Relaxed surfaces of Ba4Ti2O9 (P4/mmm)

Miller indices refer to the conventional cell with roughly a = 4.0 Å, c = 14.4 Å. A slab's termination, or an adsorbate's site, needn't be the most stable one. Unless it was free, the lattice is the bulk crystal's, which may come from another functional.

A (321) slab (40 Ba, 90 O and 20 Ti atoms), relaxed in r2SCAN+rVV10+U with the first 58 atoms held:
150
Lattice="14.2712 0 0 5.4889 14.3752 0 0 0 26.7458" pbc="T T F"
O 5.489 1.55 11.338
O 15.369 9.877 11.425
Ba 12.625 3.426 11.481
Ti 15.369 11.837 11.575
O 8.233 11.862 11.577
O 12.625 5.956 11.675
O 15.369 13.872 11.731
O 12.625 7.414 11.787
O 2.744 1.508 11.885
Ti 9.88 1.533 11.887
O 9.88 3.493 12.037
Ba 12.625 9.944 11.981
O 5.489 11.82 12.124
Ba 9.88 6.643 12.278
Ba 12.625 13.83 12.278
O 14.271 1.466 12.432
O 9.88 9.793 12.52
Ba 7.136 3.342 12.576
Ti 9.88 11.753 12.67
O 17.016 11.778 12.672
O 7.136 5.872 12.77
O 9.88 13.788 12.826
O 7.136 7.33 12.881
Ti 4.391 1.449 12.982
O 11.527 1.424 12.98
O 4.391 3.409 13.132
Ba 7.136 9.86 13.075
O 14.271 11.736 13.219
Ba 4.391 6.559 13.373
Ba 7.136 13.746 13.373
O 8.782 1.382 13.527
O 4.391 9.709 13.614
Ba 1.647 3.258 13.671
O 11.527 11.694 13.766
Ti 18.662 11.669 13.764
O 15.918 5.788 13.864
O 18.662 13.705 13.92
O 15.918 7.246 13.976
O 6.038 1.34 14.074
Ti 13.173 1.365 14.076
O 13.173 3.325 14.226
Ba 15.918 9.776 14.17
O 8.782 11.652 14.313
Ba 13.173 6.475 14.467
Ba 15.918 13.663 14.467
O 3.293 1.298 14.621
O 13.173 9.625 14.709
Ba 10.429 3.174 14.765
O 6.038 11.61 14.861
Ti 13.173 11.585 14.859
O 10.429 5.704 14.959
O 13.173 13.621 15.015
O 10.429 7.162 15.071
O 0.549 1.256 15.169
Ti 7.685 1.281 15.171
O 7.685 3.241 15.321
Ba 10.429 9.692 15.264
O 17.565 11.568 15.408
O 16.947 11.058 7.402
O 12.118 3.089 7.882
O 17.536 14.152 7.906
Ba 6.351 14.011 8.01
O 7.952 1.87 8.211
Ba 14.727 3.703 8.328
O 10.619 11.991 8.319
Ti 17.575 12.291 8.431
Ti 12.122 1.52 8.679
O 5.053 1.846 8.659
O 14.303 6.106 8.818
Ba 14.898 10.013 8.797
O 14.567 7.542 8.905
O 7.655 12.173 8.917
Ba 14.628 14.141 9.012
O 2.021 1.727 9.088
Ba 9.293 3.658 9.246
Ba 11.996 7.369 9.167
O 4.933 12.064 9.233
O 12.269 9.97 9.264
Ti 6.619 1.871 9.447
Ti 11.939 11.982 9.443
O 13.685 1.578 9.541
O 12.196 13.899 9.514
Ba 9.259 10.178 9.582
O 9.424 6.154 9.728
O 6.718 3.809 9.934
O 9.256 7.603 9.906
O 16.512 12.059 9.899
Ba 9.504 14.077 9.873
O 10.964 1.614 10.085
Ba 6.645 6.577 10.227
Ba 3.943 3.446 10.288
O 13.881 11.924 10.333
O 6.603 9.972 10.384
Ti 6.672 11.812 10.418
O 6.54 14.029 10.585
Ti 1.22 1.551 10.774
O 8.34 1.572 10.845
O 15.27 3.6 10.816
O 3.963 5.958 10.898
O 4.009 7.422 10.955
Ba 3.938 9.952 10.957
O 10.985 11.869 11.035
Ba 15.435 6.568 11.16
Ba 18.185 13.876 11.341
Ba 10.342 13.645 15.429
Ba 7.759 6.647 15.557
O 12.076 1.249 15.71
Ba 4.786 3.174 15.741
O 7.862 9.14 15.901
O 14.702 11.555 15.902
Ti 7.576 11.742 16.004
O 7.636 13.53 16.1
O 2.175 3.212 16.343
O 4.997 5.863 16.251
O 9.222 1.177 16.402
Ti 2.068 1.298 16.431
Ba 4.874 9.626 16.422
Ba 16.199 6.556 16.555
O 12.06 11.546 16.684
O 16.263 9.285 16.785
O 6.59 1.098 16.887
O 13.616 5.553 16.92
Ba 13.756 2.966 17.134
O 13.459 7.009 17.057
O 9.34 11.526 17.081
O 4.456 6.91 17.169
Ba 19.21 13.387 17.227
O 16.404 13.565 17.247
Ti 11.127 1.041 17.267
O 3.902 1.139 17.341
Ti 16.453 11.204 17.276
O 10.793 3.311 17.423
Ba 13.691 9.528 17.533
O 6.679 11.22 17.501
Ba 11.011 5.732 17.588
Ba 13.886 13.327 17.732
O 1.059 1.097 17.831
Ba 8.291 2.986 17.895
O 8.182 5.504 18.06
O 18.003 11.156 18.091
Ti 10.837 11.749 18.055
Ti 5.386 1.019 18.267
O 7.784 6.905 18.283
Ba 8.243 9.535 18.402
O 12.337 1.207 18.485
O 15.12 11.25 18.522
O 11.161 13.531 18.735
Ba 5.696 5.401 18.772
O 10.886 10.224 18.92
O 5.799 2.666 18.969
